Relaxed structures from a DFT study of these cases:
- WF6 adsorbed on a full inhibitor layer of aniline (bound by aniline → C6H6N* + ½ H2; 4.5 per nm²) on bare TiN(100)
- the reaction WF6 → WF5* + F* at a full inhibitor layer of aniline (bound by aniline → C6H6N* + ½ H2; 4.5 per nm²) on bare TiN(100)
- the reaction [C6H6N]* + WF6 → F* + [C6H6N]WF5 at a full inhibitor layer of aniline (bound by aniline → C6H6N* + ½ H2; 4.5 per nm²) on bare TiN(100)
- WF6 adsorbed on a full inhibitor layer of aniline (bound by aniline → C6H6N* + ½ H2; 4.5 per nm²), less one molecule per cell, on bare TiN(100)
- the reaction WF6 → WF5* + F* at a full inhibitor layer of aniline (bound by aniline → C6H6N* + ½ H2; 4.5 per nm²), less one molecule per cell, on bare TiN(100)
- the reaction WF6 → WF6* (between the inhibitors) at a full inhibitor layer of aniline (bound by aniline → C6H6N* + ½ H2; 4.5 per nm²), less one molecule per cell, on bare TiN(100)
- the reaction [C6H5N]H* + WF6 → [C6H5N]WF5* + HF at a full inhibitor layer of aniline (bound by aniline → C6H6N* + ½ H2; 4.5 per nm²), less one molecule per cell, on bare TiN(100)

They can include metastable forms and reference structures, such as a clean host or a free molecule. Learned potentials proposed many of the starting structures, and made any amorphous part.

A slab (C48F6H48N88Ti80W, net moment 0.9 μB), relaxed in r2SCAN+rVV10 with the first 80 atoms held:
271
Lattice="13.3585 0 0 0 13.3585 0 0 0 30" pbc="T T F"
N 0 0 6
N 6.679 0 6
Ti 4.676 0.668 6
Ti 11.355 0.668 6
N 2.672 1.336 6
N 9.351 1.336 6
Ti 0.668 2.004 6
Ti 7.347 2.004 6
N 5.343 2.672 6
N 12.023 2.672 6
Ti 3.34 3.34 6
Ti 10.019 3.34 6
N 1.336 4.008 6
N 8.015 4.008 6
Ti 6.011 4.676 6
Ti 12.691 4.676 6
N 4.008 5.343 6
N 10.687 5.343 6
Ti 2.004 6.011 6
Ti 8.683 6.011 6
N 0 6.679 6
N 6.679 6.679 6
Ti 4.676 7.347 6
Ti 11.355 7.347 6
N 2.672 8.015 6
N 9.351 8.015 6
Ti 0.668 8.683 6
Ti 7.347 8.683 6
N 5.343 9.351 6
N 12.023 9.351 6
Ti 3.34 10.019 6
Ti 10.019 10.019 6
N 1.336 10.687 6
N 8.015 10.687 6
Ti 6.011 11.355 6
Ti 12.691 11.355 6
N 4.008 12.023 6
N 10.687 12.023 6
Ti 2.004 12.691 6
Ti 8.683 12.691 6
Ti 0 0 8.112
Ti 6.679 0 8.112
N 4.676 0.668 8.112
N 11.355 0.668 8.112
Ti 2.672 1.336 8.112
Ti 9.351 1.336 8.112
N 0.668 2.004 8.112
N 7.347 2.004 8.112
Ti 5.343 2.672 8.112
Ti 12.023 2.672 8.112
N 3.34 3.34 8.112
N 10.019 3.34 8.112
Ti 1.336 4.008 8.112
Ti 8.015 4.008 8.112
N 6.011 4.676 8.112
N 12.691 4.676 8.112
Ti 4.008 5.343 8.112
Ti 10.687 5.343 8.112
N 2.004 6.011 8.112
N 8.683 6.011 8.112
Ti 0 6.679 8.112
Ti 6.679 6.679 8.112
N 4.676 7.347 8.112
N 11.355 7.347 8.112
Ti 2.672 8.015 8.112
Ti 9.351 8.015 8.112
N 0.668 8.683 8.112
N 7.347 8.683 8.112
Ti 5.343 9.351 8.112
Ti 12.023 9.351 8.112
N 3.34 10.019 8.112
N 10.019 10.019 8.112
Ti 1.336 10.687 8.112
Ti 8.015 10.687 8.112
N 6.011 11.355 8.112
N 12.691 11.355 8.112
Ti 4.008 12.023 8.112
Ti 10.687 12.023 8.112
N 2.004 12.691 8.112
N 8.683 12.691 8.112
Ti 11.375 0.649 10.217
N 2.672 1.341 10.242
N 9.353 1.329 10.232
Ti 0.687 1.993 10.231
Ti 7.349 2.034 10.222
N 12.022 2.676 10.236
Ti 9.99 3.347 10.211
Ti 3.333 3.374 10.228
N 1.335 4.002 10.249
Ti 6.031 4.679 10.242
Ti 12.729 4.693 10.214
N 10.686 5.344 10.245
Ti 1.975 5.992 10.22
Ti 8.635 6.003 10.225
Ti 4.707 7.307 10.209
Ti 11.38 7.334 10.216
N 2.682 8.009 10.228
N 9.358 8.007 10.238
Ti 0.667 8.677 10.216
Ti 7.355 8.682 10.233
N 5.338 9.345 10.237
N 12.017 9.359 10.242
Ti 9.989 10.031 10.224
Ti 3.318 10.053 10.213
N 1.337 10.679 10.25
Ti 6.046 11.351 10.217
Ti 12.734 11.365 10.223
N 10.692 12.018 10.241
Ti 1.972 12.681 10.226
Ti 8.66 12.679 10.224
N 6.669 0.013 10.252
N 13.355 0.002 10.252
Ti 4.654 0.672 10.316
N 5.338 2.675 10.273
N 8.013 4.012 10.261
N 4.009 5.345 10.265
N 0.001 6.685 10.25
N 6.681 6.681 10.265
N 8.017 10.682 10.252
N 4.011 12.031 10.251
Ti 9.338 1.339 12.243
Ti 12.031 2.653 12.211
Ti 10.696 5.353 12.232
Ti 2.671 8.026 12.207
Ti 9.346 8.027 12.225
Ti 5.37 9.349 12.214
Ti 12.031 9.347 12.228
Ti 10.663 12.027 12.231
N 11.336 0.662 12.329
Ti 2.612 1.365 12.307
N 0.636 2.006 12.305
N 7.373 1.996 12.302
N 10.053 3.339 12.295
N 3.349 3.35 12.29
N 12.67 4.682 12.337
N 1.988 6.028 12.281
N 8.703 6.014 12.33
N 11.325 7.349 12.315
N 4.663 7.362 12.288
N 0.681 8.687 12.297
N 7.354 8.689 12.339
N 3.371 9.994 12.303
N 10.031 10.011 12.346
N 6.019 11.347 12.319
N 12.686 11.345 12.343
Ti 3.999 11.969 12.315
N 1.997 12.675 12.274
N 8.679 12.704 12.334
Ti 6.696 13.344 12.257
Ti 5.378 2.715 12.353
N 6.022 4.694 12.379
Ti 1.302 4.033 12.55
Ti 8.084 4 12.525
Ti 3.989 5.361 12.453
Ti 13.33 6.705 12.542
N 4.668 0.667 12.612
Ti 6.657 6.646 12.605
Ti 1.375 10.652 12.554
Ti 8.04 10.691 12.555
Ti 13.32 13.298 12.559
H 10 1.831 14.123
F 2.473 1.364 14.265
F 5.541 2.385 14.322
F 3.824 5.463 14.267
H 3.095 8.202 14.327
F 4.076 12.173 14.28
N 8.276 3.89 14.498
N 1.4 4.049 14.466
N 6.66 6.877 14.55
N 13.254 7.04 14.46
H 9.242 8.42 14.497
N 1.613 10.545 14.476
N 8.106 10.865 14.515
N 0.021 13.317 14.509
H 11.454 5.048 14.625
H 2.262 4.567 14.661
H 0.583 7.744 14.725
H 7.1 7.791 14.668
H 11.773 11.168 14.652
H 0.655 0.714 14.77
H 12.498 2.629 14.772
H 7.725 11.756 14.829
W 4.349 0.766 14.878
H 1.307 11.44 14.858
C 9.358 1.761 15
H 7.871 4.688 14.983
H 5.665 4.453 15.235
C 2.721 8.51 15.303
C 8.607 2.899 15.377
C 11.607 5.613 15.543
C 9.105 8.866 15.481
C 2.066 9.743 15.497
C 0.85 3.621 15.644
C 12.547 6.653 15.571
C 8.556 10.152 15.601
C 12.11 11.55 15.612
H 10.229 13.241 15.563
C 13.014 2.889 15.697
C 12.958 12.67 15.652
C 6.256 6.449 15.807
H 5.176 11.021 15.784
N 5.944 0.235 15.861
C 9.63 0.725 15.89
H 6.638 0.966 16.031
C 5.753 5.16 16.046
F 3.999 2.185 16.069
H 3.509 6.721 16.16
F 3.243 13.285 16.168
C 3.018 7.664 16.365
H 9.827 7.121 16.45
C 9.45 8.12 16.591
C 8.247 2.977 16.744
H 10.305 4.35 16.669
C 10.992 5.183 16.709
H 6.723 8.336 16.738
H 11.134 10.003 16.709
H 2.42 4.48 16.836
C 12.787 7.286 16.807
H 0.123 8.117 16.839
C 1.841 10.127 16.835
C 11.744 10.892 16.774
C 5.4 11.386 16.777
H 11.529 1.968 16.922
C 12.46 2.517 16.908
C 1.483 3.933 16.864
C 6.352 7.33 16.901
C 8.464 10.68 16.903
C 0.068 13.091 16.912
H 0.787 0.54 16.959
H 1.408 11.098 17.022
H 8.092 11.686 17.028
C 5.846 12.696 16.951
H 7.728 3.861 17.092
C 9.222 0.807 17.212
C 5.343 4.786 17.318
H 4.941 3.789 17.457
C 8.572 1.969 17.632
C 2.704 8.033 17.665
H 4.898 9.543 17.72
H 9.463 0.014 17.909
C 11.285 5.777 17.93
C 9.294 8.638 17.871
C 2.142 9.288 17.89
C 5.249 10.554 17.873
C 12.18 6.843 17.965
C 8.812 9.933 18.014
C 12.159 11.362 18.016
C 13.088 2.844 18.103
C 0.927 3.551 18.07
C 13.001 12.468 18.074
C 5.971 6.938 18.171
C 6.128 13.156 18.241
H 6.421 0.829 18.379
C 5.456 5.664 18.392
H 2.925 7.363 18.486
H 8.308 2.091 18.677
H 9.551 8.035 18.732
H 10.819 5.411 18.837
H 12.409 7.336 18.903
H 1.931 9.621 18.9
H 11.847 10.851 18.92
H 12.646 2.547 19.047
H 1.433 3.811 18.994
H 6.066 7.643 18.99
H 8.702 10.375 18.998
H 0.007 12.832 19.029
C 5.543 11.006 19.153
C 5.982 12.313 19.332
H 5.144 5.36 19.384
H 5.424 10.347 20.006
H 6.194 12.687 20.327

A slab (C48F6H48N88Ti80W), relaxed in r2SCAN+rVV10 with the first 80 atoms held:
271
Lattice="13.3585 0 0 0 13.3585 0 0 0 30" pbc="T T F"
N 0 0 6
N 6.679 0 6
Ti 4.676 0.668 6
Ti 11.355 0.668 6
N 2.672 1.336 6
N 9.351 1.336 6
Ti 0.668 2.004 6
Ti 7.347 2.004 6
N 5.343 2.672 6
N 12.023 2.672 6
Ti 3.34 3.34 6
Ti 10.019 3.34 6
N 1.336 4.008 6
N 8.015 4.008 6
Ti 6.011 4.676 6
Ti 12.691 4.676 6
N 4.008 5.343 6
N 10.687 5.343 6
Ti 2.004 6.011 6
Ti 8.683 6.011 6
N 0 6.679 6
N 6.679 6.679 6
Ti 4.676 7.347 6
Ti 11.355 7.347 6
N 2.672 8.015 6
N 9.351 8.015 6
Ti 0.668 8.683 6
Ti 7.347 8.683 6
N 5.343 9.351 6
N 12.023 9.351 6
Ti 3.34 10.019 6
Ti 10.019 10.019 6
N 1.336 10.687 6
N 8.015 10.687 6
Ti 6.011 11.355 6
Ti 12.691 11.355 6
N 4.008 12.023 6
N 10.687 12.023 6
Ti 2.004 12.691 6
Ti 8.683 12.691 6
Ti 0 0 8.112
Ti 6.679 0 8.112
N 4.676 0.668 8.112
N 11.355 0.668 8.112
Ti 2.672 1.336 8.112
Ti 9.351 1.336 8.112
N 0.668 2.004 8.112
N 7.347 2.004 8.112
Ti 5.343 2.672 8.112
Ti 12.023 2.672 8.112
N 3.34 3.34 8.112
N 10.019 3.34 8.112
Ti 1.336 4.008 8.112
Ti 8.015 4.008 8.112
N 6.011 4.676 8.112
N 12.691 4.676 8.112
Ti 4.008 5.343 8.112
Ti 10.687 5.343 8.112
N 2.004 6.011 8.112
N 8.683 6.011 8.112
Ti 0 6.679 8.112
Ti 6.679 6.679 8.112
N 4.676 7.347 8.112
N 11.355 7.347 8.112
Ti 2.672 8.015 8.112
Ti 9.351 8.015 8.112
N 0.668 8.683 8.112
N 7.347 8.683 8.112
Ti 5.343 9.351 8.112
Ti 12.023 9.351 8.112
N 3.34 10.019 8.112
N 10.019 10.019 8.112
Ti 1.336 10.687 8.112
Ti 8.015 10.687 8.112
N 6.011 11.355 8.112
N 12.691 11.355 8.112
Ti 4.008 12.023 8.112
Ti 10.687 12.023 8.112
N 2.004 12.691 8.112
N 8.683 12.691 8.112
Ti 4.707 0.655 10.218
Ti 11.362 0.677 10.225
N 2.671 1.333 10.238
Ti 0.65 2.034 10.222
N 5.34 2.68 10.241
Ti 3.315 3.348 10.222
Ti 10.017 3.335 10.24
Ti 6.048 4.688 10.227
Ti 12.724 4.666 10.237
N 4.005 5.345 10.249
N 10.686 5.344 10.245
Ti 1.957 6.01 10.228
Ti 8.637 5.992 10.219
Ti 4.705 7.331 10.22
Ti 11.395 7.343 10.218
N 2.677 8.01 10.242
N 9.359 8.005 10.231
Ti 0.663 8.679 10.238
Ti 7.346 8.684 10.219
N 5.341 9.359 10.238
N 12.018 9.352 10.241
Ti 3.321 10.028 10.237
Ti 10.002 10.036 10.207
N 8.02 10.684 10.246
Ti 12.714 11.338 10.214
Ti 6.053 11.372 10.226
N 4.01 12.023 10.24
N 10.684 12.03 10.245
Ti 1.982 12.687 10.234
Ti 8.649 12.688 10.232
N 6.681 0.009 10.263
N 13.356 0.005 10.253
N 9.351 1.329 10.252
Ti 7.352 2.006 10.257
N 12.017 2.675 10.252
N 1.34 4.009 10.258
N 8.019 3.998 10.263
N 6.679 6.685 10.259
N 13.356 6.677 10.262
N 1.338 10.681 10.256
Ti 2.654 1.33 12.236
Ti 5.347 2.665 12.225
Ti 10.689 5.341 12.223
Ti 4.012 5.357 12.237
Ti 2.677 8.031 12.237
Ti 9.346 8.013 12.21
Ti 5.347 9.349 12.227
Ti 3.987 12.024 12.229
N 4.65 0.674 12.32
N 11.333 0.657 12.281
Ti 9.348 1.332 12.275
N 0.688 2.001 12.315
N 3.367 3.339 12.318
N 10.031 3.345 12.322
N 5.992 4.687 12.347
N 12.686 4.69 12.343
N 2.016 6.02 12.336
N 8.7 6.022 12.331
N 11.327 7.345 12.318
N 4.647 7.351 12.326
N 0.669 8.676 12.338
N 7.362 8.692 12.302
Ti 12.024 9.346 12.301
N 10.031 10 12.267
N 6.014 11.355 12.316
N 12.697 11.352 12.253
Ti 10.692 12.02 12.294
N 8.683 12.689 12.329
Ti 13.357 13.345 12.324
N 7.339 1.999 12.384
N 3.353 10.021 12.373
Ti 1.348 10.698 12.399
N 2.013 12.698 12.364
Ti 12.026 2.636 12.49
Ti 1.387 4.011 12.507
Ti 7.998 4.041 12.529
Ti 8.073 10.671 12.529
Ti 6.643 6.716 12.556
Ti 13.326 6.674 12.565
Ti 6.637 13.311 12.576
H 3.113 1.834 14.281
F 12.078 9.721 14.315
F 11.009 11.939 14.308
H 9.414 2.157 14.386
N 12.089 2.349 14.416
H 9.669 8.29 14.375
H 1.945 8.371 14.383
H 5.27 10.867 14.412
F 13.176 12.984 14.365
N 1.509 3.996 14.493
N 8.069 4.233 14.492
N 13.193 6.812 14.524
N 6.593 7.098 14.479
N 8.288 10.655 14.458
N 6.437 13.262 14.547
H 5.885 2.682 14.617
H 11.592 4.657 14.608
H 8.778 4.916 14.748
H 4.729 5.179 14.715
H 7.273 7.821 14.71
N 1.252 10.922 14.674
H 13.028 2.498 14.778
H 0.253 7.697 14.798
H 8.008 11.575 14.794
H 1.621 11.871 14.758
H 6.712 0.822 14.889
H 1.083 4.831 14.892
C 9.915 1.604 15.184
C 2.537 1.902 15.203
C 11.301 1.749 15.355
C 9.351 8.641 15.356
C 2.181 8.762 15.368
C 5.451 11.21 15.422
W 12.556 11.343 15.409
C 1.813 3.085 15.469
C 8.722 9.888 15.51
C 6.303 2.969 15.581
C 7.421 3.817 15.623
C 11.759 5.141 15.564
C 4.954 5.719 15.633
C 12.6 6.262 15.641
C 5.93 6.726 15.623
C 1.954 10.108 15.617
C 6.018 12.483 15.614
H 3.333 0.053 15.935
H 8.076 1.025 16.074
C 2.747 0.936 16.177
C 9.141 1.062 16.199
H 2.63 6.836 16.172
H 10.185 6.912 16.287
H 4.793 9.38 16.287
C 2.525 7.889 16.388
C 9.71 7.869 16.449
F 12.963 9.883 16.496
C 5.194 10.365 16.483
C 11.857 1.313 16.573
H 10.566 3.718 16.625
F 11.124 11.422 16.605
H 12.923 1.409 16.711
H 4.803 1.922 16.673
C 5.682 2.545 16.741
C 11.208 4.583 16.711
F 0.088 12.375 16.681
C 1.398 3.283 16.805
H 3.642 4.507 16.802
C 4.364 5.313 16.818
C 8.537 10.341 16.83
C 7.851 4.245 16.895
C 12.835 6.813 16.919
C 6.253 7.334 16.853
H 6.991 8.126 16.867
C 2.229 10.594 16.899
H 8.663 4.961 16.955
H 0.079 7.705 17.003
H 8.107 11.322 16.975
C 6.2 12.89 16.952
H 0.857 4.192 17.053
H 2.099 11.645 17.109
H 6.611 0.503 17.167
C 9.7 0.641 17.395
C 2.293 1.136 17.475
C 11.073 0.779 17.574
C 9.483 8.323 17.741
C 2.661 8.36 17.686
C 1.647 2.333 17.781
C 5.429 10.768 17.793
C 8.908 9.578 17.919
C 2.537 9.721 17.926
C 6.172 2.91 17.987
C 11.472 5.12 17.965
C 4.717 5.899 18.026
C 5.662 6.922 18.03
C 5.895 12.055 18.016
C 7.254 3.783 18.05
C 12.29 6.243 18.054
H 9.073 0.221 18.172
H 2.464 0.388 18.239
H 11.543 0.442 18.491
H 2.871 7.671 18.492
H 9.769 7.713 18.588
H 5.237 10.09 18.614
H 1.303 2.518 18.792
H 5.683 2.559 18.888
H 11.041 4.669 18.851
H 4.271 5.55 18.949
H 8.746 9.97 18.917
H 2.675 10.113 18.927
H 7.62 4.13 19.01
H 12.495 6.696 19.018
H 5.952 7.397 18.962
H 6.068 12.41 19.026

A slab (C48F6H48N88Ti80W, net moment 1.1 μB), relaxed in r2SCAN+rVV10 with the first 80 atoms held:
271
Lattice="13.3585 0 0 0 13.3585 0 0 0 30" pbc="T T F"
N 0 0 6
N 6.679 0 6
Ti 4.676 0.668 6
Ti 11.355 0.668 6
N 2.672 1.336 6
N 9.351 1.336 6
Ti 0.668 2.004 6
Ti 7.347 2.004 6
N 5.343 2.672 6
N 12.023 2.672 6
Ti 3.34 3.34 6
Ti 10.019 3.34 6
N 1.336 4.008 6
N 8.015 4.008 6
Ti 6.011 4.676 6
Ti 12.691 4.676 6
N 4.008 5.343 6
N 10.687 5.343 6
Ti 2.004 6.011 6
Ti 8.683 6.011 6
N 0 6.679 6
N 6.679 6.679 6
Ti 4.676 7.347 6
Ti 11.355 7.347 6
N 2.672 8.015 6
N 9.351 8.015 6
Ti 0.668 8.683 6
Ti 7.347 8.683 6
N 5.343 9.351 6
N 12.023 9.351 6
Ti 3.34 10.019 6
Ti 10.019 10.019 6
N 1.336 10.687 6
N 8.015 10.687 6
Ti 6.011 11.355 6
Ti 12.691 11.355 6
N 4.008 12.023 6
N 10.687 12.023 6
Ti 2.004 12.691 6
Ti 8.683 12.691 6
Ti 0 0 8.112
Ti 6.679 0 8.112
N 4.676 0.668 8.112
N 11.355 0.668 8.112
Ti 2.672 1.336 8.112
Ti 9.351 1.336 8.112
N 0.668 2.004 8.112
N 7.347 2.004 8.112
Ti 5.343 2.672 8.112
Ti 12.023 2.672 8.112
N 3.34 3.34 8.112
N 10.019 3.34 8.112
Ti 1.336 4.008 8.112
Ti 8.015 4.008 8.112
N 6.011 4.676 8.112
N 12.691 4.676 8.112
Ti 4.008 5.343 8.112
Ti 10.687 5.343 8.112
N 2.004 6.011 8.112
N 8.683 6.011 8.112
Ti 0 6.679 8.112
Ti 6.679 6.679 8.112
N 4.676 7.347 8.112
N 11.355 7.347 8.112
Ti 2.672 8.015 8.112
Ti 9.351 8.015 8.112
N 0.668 8.683 8.112
N 7.347 8.683 8.112
Ti 5.343 9.351 8.112
Ti 12.023 9.351 8.112
N 3.34 10.019 8.112
N 10.019 10.019 8.112
Ti 1.336 10.687 8.112
Ti 8.015 10.687 8.112
N 6.011 11.355 8.112
N 12.691 11.355 8.112
Ti 4.008 12.023 8.112
Ti 10.687 12.023 8.112
N 2.004 12.691 8.112
N 8.683 12.691 8.112
Ti 4.706 0.656 10.219
Ti 11.362 0.675 10.225
N 2.67 1.333 10.237
Ti 0.65 2.033 10.222
N 5.34 2.679 10.241
Ti 3.314 3.347 10.223
Ti 10.016 3.336 10.241
Ti 6.048 4.688 10.226
Ti 12.724 4.667 10.237
N 4.005 5.345 10.249
N 10.686 5.344 10.245
Ti 1.957 6.01 10.228
Ti 8.637 5.993 10.22
Ti 4.705 7.332 10.219
Ti 11.395 7.344 10.217
N 2.677 8.01 10.242
N 9.359 8.005 10.231
Ti 0.663 8.68 10.237
Ti 7.347 8.684 10.219
N 5.34 9.359 10.238
N 12.018 9.351 10.244
Ti 3.32 10.028 10.235
Ti 10.003 10.037 10.207
N 8.02 10.684 10.246
Ti 12.713 11.338 10.212
Ti 6.053 11.372 10.227
N 4.009 12.022 10.24
N 10.684 12.03 10.248
Ti 1.981 12.687 10.234
Ti 8.649 12.688 10.231
N 6.681 0.008 10.263
N 13.355 0.005 10.257
N 9.351 1.33 10.252
Ti 7.352 2.005 10.257
N 12.017 2.675 10.252
N 1.34 4.009 10.259
N 8.018 3.998 10.262
N 6.679 6.685 10.259
N 13.356 6.678 10.261
N 1.338 10.681 10.255
Ti 2.653 1.33 12.237
Ti 5.346 2.665 12.225
Ti 10.689 5.341 12.223
Ti 4.013 5.357 12.237
Ti 2.677 8.03 12.237
Ti 9.346 8.013 12.211
Ti 5.347 9.348 12.226
N 12.698 11.351 12.245
Ti 3.987 12.024 12.228
N 4.65 0.674 12.321
N 11.332 0.657 12.279
Ti 9.348 1.332 12.275
N 0.688 2 12.313
N 3.367 3.339 12.317
N 10.031 3.346 12.322
N 5.991 4.686 12.346
N 12.687 4.691 12.342
N 2.015 6.021 12.336
N 8.7 6.022 12.331
N 11.327 7.346 12.315
N 4.647 7.351 12.325
N 0.669 8.676 12.335
N 7.362 8.692 12.302
Ti 12.024 9.352 12.317
N 10.031 10.001 12.266
N 6.014 11.355 12.317
Ti 10.693 12.021 12.309
N 8.683 12.689 12.327
Ti 13.354 13.34 12.341
N 7.339 1.999 12.384
N 3.352 10.021 12.371
Ti 1.352 10.696 12.411
N 2.014 12.698 12.359
Ti 12.027 2.637 12.49
Ti 1.386 4.013 12.506
Ti 7.997 4.041 12.53
Ti 8.07 10.67 12.531
Ti 6.643 6.716 12.555
Ti 13.325 6.674 12.567
Ti 6.637 13.312 12.577
H 3.115 1.832 14.273
F 12.067 9.696 14.308
F 10.98 11.956 14.296
H 9.413 2.161 14.384
N 12.088 2.353 14.413
H 1.948 8.344 14.378
H 9.671 8.285 14.373
H 5.271 10.866 14.414
F 13.18 13 14.352
N 1.509 3.996 14.491
N 8.066 4.234 14.492
N 13.188 6.812 14.522
N 6.588 7.093 14.478
N 8.282 10.644 14.457
N 6.44 13.26 14.546
H 5.884 2.682 14.618
H 11.587 4.657 14.605
N 1.259 10.906 14.638
H 8.776 4.918 14.747
H 4.723 5.171 14.709
H 7.27 7.813 14.712
H 1.605 11.861 14.748
H 13.028 2.497 14.773
H 0.238 7.704 14.795
H 8.01 11.567 14.796
H 6.718 0.82 14.888
H 1.083 4.83 14.893
C 9.914 1.612 15.184
C 2.54 1.9 15.196
C 11.3 1.755 15.354
C 9.34 8.628 15.354
C 2.18 8.75 15.359
C 5.449 11.212 15.424
W 12.536 11.346 15.427
C 1.816 3.083 15.465
C 8.708 9.872 15.509
C 6.301 2.971 15.582
C 7.418 3.82 15.623
C 11.755 5.14 15.561
C 4.945 5.714 15.627
C 12.595 6.262 15.639
C 5.919 6.721 15.619
C 1.949 10.1 15.592
C 6.018 12.484 15.614
H 3.333 0.048 15.923
H 8.075 1.037 16.079
C 2.752 0.934 16.168
C 9.141 1.074 16.202
H 2.62 6.831 16.183
H 10.179 6.9 16.283
H 4.78 9.387 16.292
C 2.516 7.886 16.389
C 9.697 7.852 16.445
F 12.951 9.873 16.493
C 5.184 10.372 16.486
C 11.857 1.325 16.573
H 10.56 3.719 16.622
F 11.05 11.439 16.566
H 12.924 1.42 16.709
H 4.802 1.924 16.677
C 5.68 2.548 16.742
C 11.203 4.583 16.708
F 0.092 12.396 16.675
C 1.404 3.28 16.803
H 3.631 4.502 16.794
C 4.352 5.309 16.811
C 6.238 7.332 16.849
C 8.512 10.317 16.83
C 7.848 4.251 16.894
C 12.83 6.813 16.916
H 6.975 8.124 16.863
C 2.218 10.594 16.872
H 8.659 4.966 16.953
H 0.072 7.706 17.001
H 8.081 11.298 16.976
C 6.198 12.894 16.951
H 0.862 4.188 17.052
H 2.087 11.647 17.072
H 6.612 0.506 17.164
C 9.7 0.657 17.399
C 2.301 1.133 17.467
C 11.074 0.794 17.576
C 9.461 8.301 17.738
C 2.645 8.368 17.683
C 1.656 2.329 17.777
C 5.415 10.778 17.795
C 8.88 9.552 17.918
C 2.52 9.732 17.909
C 6.169 2.917 17.988
C 11.467 5.119 17.962
C 4.7 5.897 18.018
C 5.644 6.921 18.025
C 5.886 12.063 18.016
C 7.25 3.79 18.05
C 12.285 6.242 18.052
H 9.074 0.239 18.178
H 2.472 0.382 18.229
H 11.544 0.459 18.494
H 2.85 7.687 18.497
H 9.746 7.689 18.583
H 5.216 10.104 18.618
H 1.315 2.513 18.789
H 11.036 4.668 18.848
H 5.681 2.567 18.89
H 4.251 5.55 18.941
H 8.712 9.94 18.916
H 2.651 10.134 18.907
H 7.616 4.139 19.009
H 12.489 6.696 19.016
H 5.93 7.398 18.957
H 6.057 12.421 19.026
